Relaxed point defects in VAl2Li2O5 (C2/m)

Each is one defect in a periodic cell, named by the atoms that it adds and removes. Nearby atoms may have rearranged, and its site needn't be the most stable one. Unless it was free, the lattice is the bulk crystal's, which may come from another functional.

One V vacancy (Al48Li48O120V23, net moment 1 μB), relaxed in r2SCAN+U:
239
Lattice="1.1444 0 9.6035 10.9944 0 9.619 -15.3472 21.4835 -4.8251" pbc="T T T"
Li -8.906 12.826 -2.413
Li -11.368 16.942 -2.418
O -13.041 19.838 -1.173
O -10.715 18.35 -1.065
O -8.199 14.222 -1.032
O -10.665 15.601 -1.039
Al -2.452 4.476 -0.006
Al -4.923 8.656 -0.007
Al -7.39 12.829 -0.011
Al -7.396 15.613 -0.007
Al -9.865 17.01 -0.008
Al -12.326 18.402 -0.024
V -9.885 19.957 0.067
O -1.578 3.141 1.041
O -1.644 5.879 1.015
O -4.114 7.263 1.016
O -4.117 10.046 1.013
O -6.581 11.437 1.009
O -6.584 14.219 1.011
O -9.046 15.602 1.006
O -11.497 16.991 0.992
O -8.994 18.344 1.062
O -11.671 19.741 1.08
V 1.522 -0.001 2.379
Li -0.945 4.54 2.399
Li -3.414 5.884 2.4
Li -0.945 7.274 2.399
Li -3.409 8.656 2.396
Li -5.87 10.048 2.391
Li -3.407 11.433 2.395
Li -5.87 12.825 2.391
Li -8.336 14.205 2.39
Li -5.87 15.594 2.391
Li -8.347 16.943 2.401
Li -5.87 18.336 2.391
Li -10.795 18.425 2.383
V -13.214 19.899 2.378
V -8.376 19.898 2.389
O -5.05 19.806 3.623
O 2.307 1.644 3.652
O -7.658 18.34 3.731
O -9.921 19.741 3.687
O -0.312 3.141 3.756
O 2.2 4.47 3.784
O -0.247 5.879 3.782
O -2.701 7.261 3.777
O -5.162 8.658 3.773
O -0.238 8.655 3.782
O -2.698 10.045 3.777
O -5.16 11.437 3.773
O -7.621 12.825 3.771
O -2.696 12.825 3.778
O -5.156 14.219 3.771
O -7.62 15.6 3.774
O -10.093 16.991 3.774
O -5.168 17.005 3.774
V -11.705 19.956 4.7
V 0.56 1.554 4.8
Al 3.022 3.08 4.801
Al 0.562 4.476 4.803
Al -1.898 5.869 4.802
Al -4.357 7.265 4.795
Al 0.568 7.265 4.8
Al -1.893 8.653 4.798
Al -4.353 10.047 4.794
Al 0.571 10.046 4.802
Al -6.814 11.436 4.79
Al -1.89 11.435 4.798
Al -4.35 12.829 4.793
Al -6.811 14.218 4.791
Al -1.886 14.218 4.797
Al -9.273 15.609 4.788
Al -4.345 15.613 4.789
Al -6.805 17.007 4.788
Al -9.264 18.402 4.79
Al -4.336 18.408 4.783
V -6.802 19.928 4.792
V 3.057 -0.001 4.869
O -1.075 4.477 5.817
O 3.85 4.491 5.817
O 1.378 5.882 5.818
O -1.087 7.263 5.82
O -3.547 8.657 5.814
O 1.378 8.657 5.82
O -6.008 10.047 5.81
O -1.083 10.045 5.819
O -3.544 11.438 5.814
O 1.381 11.437 5.823
O -6.005 12.827 5.81
O -1.081 12.825 5.818
O -8.467 14.219 5.81
O -3.542 14.222 5.814
O -5.996 15.604 5.809
O -1.076 15.601 5.821
O -8.442 17.012 5.807
O -3.514 17.016 5.8
O -10.876 18.35 5.832
O -5.931 18.341 5.835
O 3.678 1.741 5.903
O 1.415 3.143 5.86
O -8.55 19.838 5.94
O -3.636 19.834 5.895
O 1.341 -0.001 6.027
O 6.299 -0.001 6.075
V 2.133 1.586 7.202
V 6.971 1.585 7.214
Li -0.373 3.146 7.201
Li 4.551 3.054 7.208
Li 2.104 4.539 7.19
Li -0.373 5.888 7.201
Li 4.552 5.874 7.208
Li -2.838 7.277 7.199
Li 2.093 7.277 7.202
Li -0.373 8.657 7.201
Li -2.836 10.049 7.197
Li 2.09 10.049 7.204
Li -5.298 11.436 7.193
Li -0.373 11.434 7.201
Li -2.834 12.826 7.195
Li -5.298 14.208 7.193
Li -0.373 14.205 7.201
Li -7.767 15.598 7.194
Li -2.83 15.598 7.191
Li -5.299 16.942 7.193
Li -7.792 18.357 7.221
Li -2.804 18.357 7.165
V -10.223 19.877 7.185
V -5.298 19.867 7.193
O 2.805 -0.001 8.341
O 7.763 -0.001 8.389
O 0.446 1.675 8.434
O 5.426 1.741 8.513
O 2.75 3.139 8.531
O -6.96 19.834 8.49
O 7.689 3.142 8.556
O 0.329 4.477 8.584
O 5.254 4.491 8.599
O -2.124 5.882 8.583
O 2.803 5.881 8.585
O 0.341 7.263 8.581
O 5.266 7.268 8.591
O -2.124 8.657 8.581
O 2.801 8.657 8.587
O -4.588 10.047 8.575
O 0.337 10.045 8.583
O -2.127 11.437 8.579
O 2.798 11.438 8.587
O -4.591 12.827 8.576
O 0.335 12.825 8.583
O -2.129 14.219 8.576
O -4.6 15.604 8.576
O -7.082 17.016 8.586
O -2.154 17.012 8.579
O -4.666 18.341 8.55
V 6.047 -0.001 9.548
V 3.641 1.525 9.524
V 1.143 -0.001 9.551
V 8.544 1.554 9.617
Al 1.16 3.074 9.592
Al 6.082 3.08 9.615
Al 3.621 4.472 9.599
Al 1.152 5.869 9.599
Al 6.074 5.873 9.613
Al -1.314 7.265 9.601
Al 3.611 7.265 9.607
Al 1.147 8.653 9.603
Al -1.317 10.046 9.6
Al 3.607 10.047 9.607
Al -3.782 11.436 9.596
Al 1.144 11.435 9.603
Al -1.32 12.827 9.599
Al -3.785 14.218 9.594
Al 1.14 14.218 9.604
Al -1.323 15.609 9.598
Al -3.791 17.007 9.598
Al -6.26 18.408 9.603
V -3.794 19.928 9.593
O 1.983 4.467 10.61
O 6.905 4.47 10.632
O 4.421 5.881 10.63
O 1.955 7.261 10.624
O -0.508 8.655 10.62
O 4.416 8.658 10.628
O 1.953 10.045 10.624
O -0.511 11.435 10.62
O -2.975 12.825 10.614
O 1.95 12.825 10.623
O -0.515 14.214 10.619
O -2.976 15.6 10.612
O -5.429 17.005 10.611
O 1.861 1.648 10.704
O 4.471 3.132 10.657
O -2.938 18.34 10.655
O 4.394 -0.001 10.797
O 9.306 -0.001 10.839
O 6.797 1.644 10.765
O -5.546 19.806 10.762
V 7.582 -0.001 12.037
V 5.124 1.604 12.01
V 10.049 1.614 12.018
Li 2.693 3.126 11.974
Li 7.555 3.126 12.046
Li 5.124 4.54 12.01
Li 2.668 5.884 12.001
Li 5.124 7.277 12.01
Li 2.663 8.656 12.005
Li 0.199 10.046 12.002
Li 2.662 11.433 12.006
Li 0.199 12.825 12.002
Li -2.26 14.205 11.996
Li 0.199 15.608 12.002
Li -2.249 16.943 11.985
O 5.855 -0.001 13.223
O 10.793 -0.001 13.197
O 8.387 1.648 13.315
O -1.602 18.344 13.324
O 5.777 3.132 13.363
O 8.266 4.467 13.41
O 5.827 5.881 13.39
O 3.368 7.263 13.385
O 3.371 10.046 13.388
O 0.91 11.435 13.385
O 0.913 14.214 13.385
O -1.55 15.602 13.379
Al 9.088 3.074 14.428
Al 6.627 4.472 14.421
Al 4.175 5.873 14.407
Al 4.177 8.656 14.408
Al 1.719 12.827 14.406
Al -0.731 17.01 14.393
V 9.105 -0.001 14.469
V 6.607 1.525 14.495
O 7.446 5.881 15.435
O 4.983 7.268 15.429
O 7.498 3.138 15.489
O 9.802 1.675 15.586
V 10.621 0 16.819
Li 8.144 4.539 16.83
Li 5.696 8.657 16.812
